Relaxed structures: R-3m B(10-11) on P63/mmc WSe2(0001)

3 cells of B(10-11) on 7 of WSe2(0001), with [2-31-1] along [5-4-10]; the film is strained by +2.9% and −0.9% in the plane and −0.3% along its normal. The learned potential PET-MAD placed the film on the substrate, for up to three pairs of terminations. DFT then relaxed up to 6 Å on each side of the interface, with the rest of the substrate held and the rest of the film rigid, and the same atoms of each slab alone.

The interface (B144Se56W28), relaxed in r2SCAN+rVV10:
228
Lattice="-1.6497 8.5719 0 -6.5986 -5.7146 0 0 0 53.76" pbc="T T F"
Se -6.592 -1.912 6.979
Se -3.293 -1.912 6.979
Se -4.942 0.946 6.979
Se -1.643 0.946 6.979
Se -6.592 3.803 6.979
Se -3.293 3.803 6.979
Se -1.643 6.66 6.979
W -6.595 -3.817 8.643
W -4.945 -0.959 8.643
W -1.646 -0.959 8.643
W -6.595 1.898 8.643
W -3.296 1.898 8.643
W -4.945 4.755 8.643
W -1.646 4.755 8.643
Se -6.595 -1.912 10.303
Se -3.296 -1.912 10.303
Se -4.945 0.945 10.303
Se -1.646 0.945 10.303
Se -6.595 3.803 10.303
Se -3.296 3.803 10.303
Se -1.646 6.66 10.303
Se -6.599 -3.81 13.619
Se -4.949 -0.952 13.619
Se -1.65 -0.952 13.619
Se -6.599 1.905 13.619
Se -3.299 1.905 13.619
Se -4.949 4.762 13.619
Se -1.65 4.762 13.619
W -6.599 -1.905 15.286
W -3.299 -1.905 15.286
W -4.949 0.952 15.286
W -1.65 0.952 15.286
W -6.599 3.81 15.286
W -3.299 3.81 15.286
W -1.65 6.667 15.286
Se -6.599 -3.81 16.952
Se -4.949 -0.952 16.952
Se -1.65 -0.952 16.952
Se -6.599 1.905 16.952
Se -3.299 1.905 16.952
Se -4.949 4.762 16.952
Se -1.65 4.762 16.952
Se -6.599 -1.905 20.161
Se -3.299 -1.905 20.161
Se -4.949 0.952 20.161
Se -1.65 0.952 20.161
Se -6.599 3.81 20.161
Se -3.299 3.81 20.161
Se -1.65 6.667 20.161
W -6.599 -3.81 21.827
W -4.949 -0.952 21.827
W -1.65 -0.952 21.827
W -6.599 1.905 21.827
W -3.299 1.905 21.827
W -4.949 4.762 21.827
W -1.65 4.762 21.827
Se -6.599 -1.905 23.494
Se -3.299 -1.905 23.494
Se -4.949 0.952 23.494
Se -1.65 0.952 23.494
Se -6.599 3.81 23.494
Se -3.299 3.81 23.494
Se -1.65 6.667 23.494
Se -5.035 -0.822 26.661
Se -3.32 1.937 26.719
Se -1.644 4.883 26.742
Se -6.626 -3.749 26.78
Se -1.702 -0.922 26.84
Se -6.672 2.051 26.836
Se -5.043 4.815 26.778
W -3.291 3.859 28.34
W -6.569 -1.819 28.37
W -3.53 -1.828 28.386
W -5.011 1.017 28.415
W -1.66 1.036 28.455
W -1.645 6.728 28.503
W -6.689 3.927 28.554
Se -1.866 -0.94 30.023
Se -3.347 1.992 29.981
Se -1.657 4.726 30.048
Se -4.835 4.827 30.061
Se -5.089 -0.797 30.153
Se -6.562 2.042 30.218
Se -6.765 -3.923 30.442
B -4.375 4.265 32.148
B -5.836 -0.587 32.18
B -2.043 -0.579 32.182
B -0.812 0.574 32.203
B -7.139 -1.581 32.328
B -5.536 3.11 32.34
B -4.312 -3.703 32.811
B -5.504 -2.287 32.804
B -7.519 0.159 32.767
B -2.566 1.122 32.758
B -3.829 2.495 32.766
B -2.11 7.305 32.76
B -3.192 4.003 33.512
B -4.369 5.347 33.524
B -6.463 -5.525 33.625
B -2.03 -1.692 33.555
B -4.802 -0.803 33.562
B -3.189 -0.367 33.563
B -5.964 0.554 33.562
B -1.036 1.538 33.622
B -1.577 4.424 33.635
B -7.029 -2.639 33.687
B -5.342 2.091 33.671
B -6.513 3.416 33.712
B -7.411 0.071 34.524
B -2.476 0.993 34.515
B -3.879 2.653 34.521
B -2.236 7.402 34.516
B -5.546 -2.119 34.556
B -5.777 4.812 34.553
B -5.75 -0.41 34.992
B -0.82 0.535 35.02
B -4.104 4.368 34.971
B -7.131 -1.568 35.116
B -2.174 -0.646 35.068
B -5.457 3.171 35.128
B -5.216 -3.267 36.114
B -3.558 1.495 36.11
B -1.911 6.267 36.114
B -6.567 -4.438 36.234
B -4.907 0.328 36.222
B -3.257 5.096 36.214
B -6.814 -2.711 36.715
B -3.249 -0.16 36.714
B -5.164 2.051 36.715
B -6.548 3.65 36.714
B -1.599 4.602 36.714
B -3.515 6.813 36.715
B -6.339 -5.412 37.646
B -4.161 -3.522 37.556
B -5.318 -2.193 37.559
B -4.689 -0.65 37.646
B -7.46 0.287 37.556
B -5.844 0.678 37.645
B -2.511 1.24 37.556
B -0.895 1.63 37.645
B -3.668 2.569 37.559
B -3.04 4.112 37.646
B -4.194 5.44 37.645
B -2.019 7.331 37.559
B -6.756 -2.682 38.489
B -3.189 -0.131 38.487
B -5.106 2.08 38.489
B -6.489 3.679 38.487
B -1.54 4.631 38.487
B -3.456 6.842 38.489
B -5.104 -3.181 38.983
B -3.455 1.581 38.983
B -1.805 6.343 38.983
B -6.466 -4.351 39.09
B -4.817 0.411 39.09
B -3.167 5.173 39.09
B -2.907 -1.28 40.118
B -6.206 2.53 40.118
B -1.257 3.482 40.118
B -4.269 -2.452 40.22
B -7.568 1.358 40.22
B -2.619 2.31 40.22
B -4.535 -0.738 40.718
B -5.918 0.861 40.717
B -0.969 1.814 40.717
B -7.834 3.072 40.718
B -2.885 4.025 40.718
B -4.269 5.623 40.717
B -4.06 -3.438 41.649
B -6.83 -2.501 41.559
B -5.214 -2.11 41.648
B -1.881 -1.548 41.559
B -3.039 -0.22 41.561
B -7.359 0.372 41.649
B -2.41 1.324 41.649
B -5.181 2.261 41.559
B -3.564 2.652 41.648
B -6.338 3.59 41.561
B -1.389 4.542 41.561
B -1.915 7.414 41.648
B -4.477 -0.708 42.492
B -5.859 0.891 42.49
B -0.91 1.843 42.49
B -7.776 3.102 42.492
B -2.827 4.054 42.492
B -4.209 5.653 42.49
B -2.808 -1.193 42.968
B -6.108 2.617 42.968
B -1.159 3.569 42.968
B -4.173 -2.377 43.083
B -7.473 1.432 43.083
B -2.524 2.385 43.083
B -5.537 -0.226 44.072
B -0.589 0.727 44.072
B -3.888 4.536 44.072
B -6.886 -1.395 44.175
B -1.937 -0.442 44.175
B -5.236 3.368 44.175
B -5.234 -1.882 44.647
B -7.133 0.311 44.65
B -2.184 1.264 44.65
B -3.584 2.88 44.647
B -5.484 5.074 44.65
B -1.934 7.642 44.647
B -6.14 -5.257 45.513
B -4.49 -0.495 45.513
B -5.654 0.847 45.517
B -0.705 1.799 45.517
B -2.84 4.267 45.513
B -4.004 5.609 45.517
B -6.667 -2.399 45.587
B -1.718 -1.447 45.587
B -2.898 -0.083 45.591
B -5.018 2.363 45.587
B -6.198 3.727 45.591
B -1.249 4.679 45.591
B -3.889 -3.367 46.433
B -5.11 -1.957 46.429
B -7.188 0.443 46.433
B -2.239 1.395 46.433
B -3.46 2.805 46.429
B -1.811 7.567 46.429
B -5.552 -0.243 46.824
B -0.603 0.709 46.824
B -3.902 4.519 46.824
B -6.751 -1.28 46.88
B -1.802 -0.328 46.88
B -5.101 3.482 46.88

The strained slab of R-3m B(10-11) alone (B144), relaxed in r2SCAN+rVV10:
144
Lattice="-1.6497 8.5719 0 -6.5986 -5.7146 0 0 0 28" pbc="T T F"
B -7.175 -1.442 6.743
B -2.226 -0.49 6.743
B -5.981 -0.412 6.706
B -1.032 0.54 6.706
B -5.526 3.32 6.743
B -4.332 4.35 6.706
B -4.306 -3.562 7.139
B -5.562 -2.11 7.139
B -7.605 0.248 7.139
B -2.657 1.2 7.139
B -3.913 2.652 7.139
B -2.263 7.414 7.139
B -6.536 -5.418 7.996
B -7.08 -2.53 8.048
B -2.131 -1.577 8.048
B -4.886 -0.655 7.995
B -3.29 -0.239 8.05
B -6.067 0.708 7.992
B -1.118 1.66 7.992
B -5.431 2.232 8.048
B -6.59 3.57 8.05
B -3.236 4.107 7.996
B -1.641 4.523 8.05
B -4.418 5.47 7.992
B -4.207 -3.621 8.929
B -5.609 -2.005 8.93
B -7.506 0.189 8.928
B -2.557 1.141 8.929
B -3.959 2.757 8.93
B -2.309 7.52 8.93
B -5.847 -0.293 9.405
B -0.898 0.659 9.405
B -4.197 4.469 9.405
B -7.194 -1.457 9.507
B -2.245 -0.505 9.507
B -5.544 3.305 9.507
B -5.29 -3.143 10.512
B -3.641 1.619 10.512
B -1.991 6.382 10.512
B -6.637 -4.313 10.625
B -4.988 0.45 10.625
B -3.338 5.212 10.625
B -6.889 -2.588 11.113
B -1.94 -1.636 11.113
B -3.324 -0.037 11.112
B -5.24 2.174 11.113
B -6.623 3.772 11.112
B -1.674 4.725 11.112
B -6.414 -5.289 12.043
B -4.236 -3.399 11.954
B -5.393 -2.07 11.956
B -4.764 -0.527 12.043
B -7.535 0.41 11.954
B -5.919 0.801 12.043
B -2.586 1.363 11.954
B -0.97 1.753 12.043
B -3.744 2.692 11.956
B -3.115 4.235 12.043
B -4.269 5.563 12.043
B -2.094 7.454 11.956
B -6.831 -2.559 12.886
B -1.882 -1.607 12.886
B -3.264 -0.008 12.885
B -5.181 2.203 12.886
B -6.564 3.802 12.885
B -1.615 4.754 12.885
B -5.18 -3.058 13.381
B -3.53 1.704 13.381
B -1.88 6.466 13.381
B -6.542 -4.228 13.487
B -4.892 0.534 13.487
B -3.242 5.296 13.487
B -2.982 -1.157 14.515
B -6.282 2.653 14.515
B -1.333 3.605 14.515
B -4.344 -2.329 14.618
B -7.643 1.481 14.618
B -2.695 2.433 14.618
B -6.26 -5.377 15.116
B -4.61 -0.615 15.116
B -5.994 0.984 15.115
B -1.045 1.937 15.115
B -2.96 4.148 15.116
B -4.344 5.746 15.115
B -4.135 -3.315 16.046
B -6.906 -2.378 15.956
B -5.29 -1.987 16.045
B -1.957 -1.425 15.956
B -3.114 -0.097 15.959
B -7.434 0.495 16.046
B -2.485 1.447 16.046
B -5.256 2.384 15.956
B -3.64 2.775 16.045
B -6.413 3.713 15.959
B -1.464 4.665 15.959
B -1.99 7.537 16.045
B -6.202 -5.347 16.889
B -4.552 -0.585 16.889
B -5.934 1.014 16.888
B -0.985 1.966 16.888
B -2.902 4.177 16.889
B -4.285 5.776 16.888
B -2.884 -1.07 17.365
B -6.183 2.74 17.365
B -1.234 3.692 17.365
B -4.249 -2.254 17.48
B -7.548 1.555 17.48
B -2.599 2.508 17.48
B -5.613 -0.103 18.469
B -0.664 0.85 18.469
B -3.963 4.66 18.469
B -6.962 -1.271 18.573
B -2.012 -0.319 18.573
B -5.312 3.491 18.573
B -3.909 -3.375 19.047
B -5.309 -1.759 19.045
B -7.209 0.434 19.047
B -2.26 1.387 19.047
B -3.659 3.003 19.045
B -2.01 7.765 19.045
B -6.215 -5.134 19.911
B -4.565 -0.372 19.911
B -5.729 0.97 19.914
B -0.78 1.922 19.914
B -2.916 4.39 19.911
B -4.079 5.732 19.914
B -6.743 -2.276 19.985
B -1.794 -1.324 19.985
B -2.974 0.04 19.989
B -5.093 2.486 19.985
B -6.273 3.85 19.989
B -1.324 4.802 19.989
B -3.964 -3.244 20.83
B -5.185 -1.834 20.827
B -7.263 0.566 20.83
B -2.314 1.518 20.83
B -3.536 2.928 20.827
B -1.886 7.69 20.827
B -5.627 -0.12 21.221
B -0.678 0.832 21.221
B -3.977 4.642 21.221
B -6.826 -1.158 21.277
B -1.877 -0.205 21.277
B -5.177 3.605 21.277
